Relaxed structures: P63/m AcBr3(10-10) on P6322 BaAl2O4(0001)

2 cells of AcBr3(10-10) on 3 of BaAl2O4(0001), with [1-21-3] along [1-100]; the film is strained by −3.8% and −4.6% in the plane and +4.9% along its normal. The learned potential PET-MAD placed the film on the substrate, for up to three pairs of terminations. DFT then relaxed up to 6 Å on each side of the interface, with the rest of the substrate held and the rest of the film rigid, and the same atoms of each slab alone.

The interface (12 Ac, 30 Al, 15 Ba, 36 Br and 60 O atoms), relaxed in r2SCAN+rVV10:
153
Lattice="0 8.9779 0 -7.7751 -4.489 0 0 0 56" pbc="T T F"
Al -5.19 -2.994 6.637
Al -2.599 1.495 6.637
Al -0.007 5.984 6.637
O -6.856 -2.897 6.848
O -4.264 1.592 6.848
O -1.673 6.081 6.848
O -4.275 -1.601 6.867
O -7.033 0.004 6.855
O -1.85 0.004 6.855
O -6.867 2.888 6.867
O -1.684 2.888 6.867
O -4.442 4.493 6.855
Al -2.597 -1.498 7.288
Al -5.188 2.991 7.288
Al -0.005 2.991 7.288
O -7.771 -1.499 9.037
Ba -5.188 -0.001 9.021
Ba -0.004 -0.001 9.021
O -5.179 2.99 9.037
Ba -2.596 4.488 9.021
O -2.587 7.479 9.037
Al -2.592 -1.496 10.776
Al -5.183 2.993 10.776
Al 0 2.993 10.776
O -6.095 -1.579 11.254
O -3.361 0 11.254
O -6.095 1.579 11.254
O -0.911 1.579 11.254
O -3.503 2.91 11.254
O -5.952 4.489 11.254
O -0.769 4.489 11.254
O -3.503 6.068 11.254
O -0.911 7.399 11.254
Al -5.183 -2.993 11.731
Al -2.592 1.496 11.731
Al 0 5.985 11.731
O -5.183 -2.993 13.47
Ba -5.183 0 13.47
Ba 0 0 13.47
O -2.592 1.496 13.47
Ba -2.592 4.489 13.47
O 0 5.985 13.47
Al -5.183 -2.993 15.209
Al -2.592 1.496 15.209
Al 0 5.985 15.209
O -6.864 -2.91 15.687
O -4.272 -1.579 15.687
O -7.006 0 15.687
O -1.823 0 15.687
O -4.272 1.579 15.687
O -6.864 2.91 15.687
O -1.68 2.91 15.687
O -4.415 4.489 15.687
O -1.68 6.068 15.687
Al -2.592 -1.496 16.164
Al -5.183 2.993 16.164
Al 0 2.993 16.164
O -2.592 -1.496 17.904
Ba -5.183 0 17.904
Ba 0 0 17.904
O -5.183 2.993 17.904
O 0 2.993 17.904
Ba -2.592 4.489 17.904
Al -2.592 -1.496 19.643
Al -5.183 2.993 19.643
Al 0 2.993 19.643
O -6.095 -1.579 20.12
O -3.361 0 20.12
O -6.095 1.579 20.12
O -0.911 1.579 20.12
O -3.503 2.91 20.12
O -5.952 4.489 20.12
O -0.769 4.489 20.12
O -3.503 6.068 20.12
O -0.911 7.399 20.12
Al -5.183 -2.993 20.598
Al -2.592 1.496 20.598
Al 0 5.985 20.598
Ba -5.195 0.032 22.327
O -7.635 1.523 22.333
O -2.599 1.633 22.334
Ba -7.748 4.475 22.288
Ba -2.614 4.456 22.339
O -5.33 5.868 22.341
Al -5.25 -3.027 24.089
Al -7.704 1.471 24.074
Al -2.565 1.528 24.074
O -4.267 -1.59 24.305
O -1.801 -0.032 24.332
O -1.655 6.064 24.368
O -6.986 -0.033 24.584
O -4.237 1.559 24.593
O -4.444 4.481 24.621
O -6.799 2.845 24.685
O -1.658 2.892 24.682
O -6.853 -2.87 24.779
Al -2.603 7.466 24.828
Al -5.113 2.956 25.225
Al -0.005 3.041 25.256
Ba -0.248 8.76 26.53
O -2.663 -1.518 26.552
Ba -4.935 -0.17 26.589
Ba -2.606 4.805 26.588
O -4.954 2.905 26.982
O -0.053 3.294 27.022
Br -5.685 -3.215 28.267
Br -2.396 1.368 28.312
Br -7.658 1.753 28.505
Ac -0.149 3.174 29.316
Ac -4.915 2.91 29.354
Br -2.642 4.892 29.852
Br -5.122 -0.196 30.033
Br -1.984 -0.864 31.172
Br -6.422 4.207 31.732
Br -3.206 2.31 32.052
Br -7.417 -0.703 32.705
Ac -4.266 -0.253 33.175
Ac -0.489 6.707 33.309
Br -3.45 5.816 33.477
Br -1.695 -0.026 34.964
Br -5.582 2.219 34.964
Br -4.98 -1.196 36.157
Br -1.092 5.537 36.157
Br -3.239 1.808 37.733
Br -7.127 4.052 37.733
Ac -2.365 -1.166 37.951
Ac -6.252 1.079 37.951
Br -0.037 2.871 38.416
Br -3.925 5.115 38.416
Br -4.694 -0.724 40.04
Br -0.806 6.009 40.04
Ac -6.256 -3.424 40.506
Ac -2.369 3.31 40.506
Br -1.493 0.339 40.726
Br -5.381 2.584 40.726
Br -7.526 -1.148 42.305
Br -3.638 5.585 42.305
Br -3.036 2.171 43.497
Br -6.923 4.415 43.497
Br -5.177 -1.537 44.989
Br -1.289 5.196 44.989
Ac -0.418 2.226 45.272
Ac -4.305 4.47 45.272
Br -1.975 -0.499 45.638
Br -5.862 1.746 45.638
Br -2.74 2.689 47.347
Br -6.628 4.933 47.347
Ac -4.287 -0.004 47.716
Ac -0.4 6.73 47.716
Br -7.32 -0.764 48.092
Br -3.432 5.969 48.092
Br -1.818 -0.221 49.618
Br -5.705 2.023 49.618

The strained slab of P63/m AcBr3(10-10) alone (12 Ac and 36 Br atoms), relaxed in r2SCAN+rVV10:
48
Lattice="0 8.9779 0 -7.7751 -4.489 0 0 0 34.56" pbc="T T F"
Br -2.923 2.391 6.859
Br -6.811 4.635 6.859
Br -5.205 -1.561 8.429
Br -1.317 5.172 8.429
Ac -0.465 2.161 8.718
Ac -4.352 4.405 8.718
Br -1.991 -0.492 9.163
Br -5.879 1.752 9.163
Br -2.782 2.636 10.805
Br -6.669 4.88 10.805
Ac -4.325 -0.047 11.238
Ac -0.438 6.686 11.238
Br -7.338 -0.773 11.446
Br -3.45 5.96 11.446
Br -1.717 -0.025 13.022
Br -5.604 2.219 13.022
Br -5.002 -1.195 14.214
Br -1.114 5.538 14.214
Br -3.261 1.808 15.791
Br -7.149 4.053 15.791
Ac -2.386 -1.165 16.009
Ac -6.274 1.079 16.009
Br -0.059 2.871 16.474
Br -3.947 5.116 16.474
Br -4.716 -0.723 18.098
Br -0.828 6.01 18.098
Ac -6.278 -3.423 18.564
Ac -2.39 3.31 18.564
Br -1.516 0.34 18.784
Br -5.403 2.584 18.784
Br -7.548 -1.148 20.362
Br -3.66 5.586 20.362
Br -3.058 2.171 21.554
Br -6.945 4.416 21.554
Br -5.199 -1.537 23.047
Br -1.311 5.197 23.047
Ac -0.44 2.226 23.33
Ac -4.327 4.471 23.33
Br -1.997 -0.498 23.696
Br -5.884 1.746 23.696
Br -2.762 2.689 25.405
Br -6.65 4.934 25.405
Ac -4.309 -0.003 25.774
Ac -0.422 6.73 25.774
Br -7.342 -0.764 26.15
Br -3.454 5.97 26.15
Br -1.84 -0.221 27.676
Br -5.727 2.024 27.676

The interface (12 Ac, 30 Al, 15 Ba, 36 Br and 60 O atoms), relaxed in r2SCAN+rVV10:
153
Lattice="0 8.9779 0 -7.7751 -4.489 0 0 0 56" pbc="T T F"
O -7.767 1.495 6.59
O -2.584 1.495 6.59
O -5.176 5.984 6.59
Ba -5.188 -0.001 6.849
Ba -0.005 -0.001 6.849
Ba -2.596 4.488 6.849
Al -5.183 -2.992 8.319
Al -2.592 1.497 8.319
Al 0 5.986 8.319
O -6.861 -2.911 8.895
O -4.279 -1.579 8.901
O -7.008 0.008 8.904
O -1.825 0.008 8.904
O -4.269 1.578 8.895
O -6.871 2.909 8.901
O -1.687 2.909 8.901
O -4.417 4.497 8.904
O -1.678 6.066 8.895
Al -2.593 -1.496 9.379
Al -5.184 2.993 9.379
Al -0.001 2.993 9.379
Ba -5.184 0.001 11.119
Ba -0.001 0.001 11.119
O -5.183 2.989 11.12
O 0 2.989 11.12
Ba -2.592 4.49 11.119
O -2.591 7.478 11.12
Al -2.592 -1.496 12.86
Al -5.183 2.993 12.86
Al 0 2.993 12.86
O -6.095 -1.579 13.337
O -3.361 0 13.337
O -6.095 1.579 13.337
O -0.911 1.579 13.337
O -3.503 2.91 13.337
O -5.952 4.489 13.337
O -0.769 4.489 13.337
O -3.503 6.068 13.337
O -0.911 7.399 13.337
Al -5.183 -2.993 13.815
Al -2.592 1.496 13.815
Al 0 5.985 13.815
O -5.183 -2.993 15.554
Ba -5.183 0 15.554
Ba 0 0 15.554
O -2.592 1.496 15.554
Ba -2.592 4.489 15.554
O 0 5.985 15.554
Al -5.183 -2.993 17.293
Al -2.592 1.496 17.293
Al 0 5.985 17.293
O -6.864 -2.91 17.771
O -4.272 -1.579 17.771
O -7.006 0 17.771
O -1.823 0 17.771
O -4.272 1.579 17.771
O -6.864 2.91 17.771
O -1.68 2.91 17.771
O -4.415 4.489 17.771
O -1.68 6.068 17.771
Al -2.592 -1.496 18.248
Al -5.183 2.993 18.248
Al 0 2.993 18.248
O -2.592 -1.496 19.987
Ba -5.183 0 19.987
Ba 0 0 19.987
O -5.183 2.993 19.987
O 0 2.993 19.987
Ba -2.592 4.489 19.987
Al -2.592 -1.496 21.727
Al -5.183 2.993 21.727
Al 0 2.993 21.727
O -6.095 -1.579 22.204
O -3.361 0 22.204
O -6.095 1.579 22.204
O -0.911 1.579 22.204
O -3.503 2.91 22.204
O -5.952 4.489 22.204
O -0.769 4.489 22.204
O -3.503 6.068 22.204
O -0.911 7.399 22.204
Al -5.176 -2.969 22.72
Al -2.605 1.472 22.667
Al -0.017 5.989 22.744
Ba -5.172 0.03 24.325
Ba -2.388 4.258 24.264
O -3 1.447 24.355
O -5.255 -2.689 24.473
Ba -7.521 4.345 24.469
O -0.139 5.962 24.536
O -0.946 2.274 25.609
O -4.281 4.265 25.908
Al -2.353 1.253 25.951
Al -4.87 5.873 26.125
O -1.704 -0.354 26.207
Al -7.542 1.384 26.317
O -6.821 -0.2 26.484
O -6.391 2.658 26.47
Al -7.504 -1.743 26.679
Al -4.753 2.919 26.89
O -3.663 1.62 26.99
O -6.321 -2.937 27.113
O -3.903 -1.988 27.059
Al -2.236 7.386 27.252
O -1.138 6.043 27.454
Br -0.825 2.584 28.782
Br -4.104 4.237 28.914
Ac -5.436 -2.003 29.312
Br -2.457 -0.802 29.582
Br -6.001 1.094 29.663
Ac -1.237 5.278 30.191
Br -6.972 4.51 30.869
Br -2.812 2.494 31.264
Br -3.812 5.843 32.005
Br -7.292 -1.142 32.074
Ac -5.132 3.071 33.118
Br -0.44 6.724 33.131
Ac -1.189 0.868 33.207
Br -4.198 0.152 33.346
Br -6.325 -3.523 34.878
Br -2.438 3.21 34.878
Br -1.835 -0.205 36.07
Br -5.723 2.04 36.07
Br -0.094 2.799 37.647
Br -3.982 5.043 37.647
Ac -3.107 2.07 37.865
Ac -6.995 4.314 37.865
Br -4.668 -0.627 38.33
Br -0.78 6.107 38.33
Br -1.549 0.267 39.954
Br -5.437 2.512 39.954
Ac -6.999 -0.188 40.42
Ac -3.111 6.546 40.42
Br -6.124 -3.158 40.639
Br -2.236 3.575 40.639
Br -4.381 -0.157 42.218
Br -0.494 6.577 42.218
Br -7.666 -1.327 43.41
Br -3.779 5.407 43.41
Br -2.032 -0.546 44.902
Br -5.92 1.699 44.902
Ac -5.048 -1.272 45.186
Ac -1.161 5.461 45.186
Br -2.718 2.737 45.552
Br -6.605 4.982 45.552
Br -7.371 -0.809 47.26
Br -3.483 5.925 47.26
Ac -1.143 0.988 47.63
Ac -5.03 3.232 47.63
Br -4.175 0.227 48.006
Br -0.287 6.961 48.006
Br -6.448 -3.719 49.532
Br -2.561 3.015 49.532
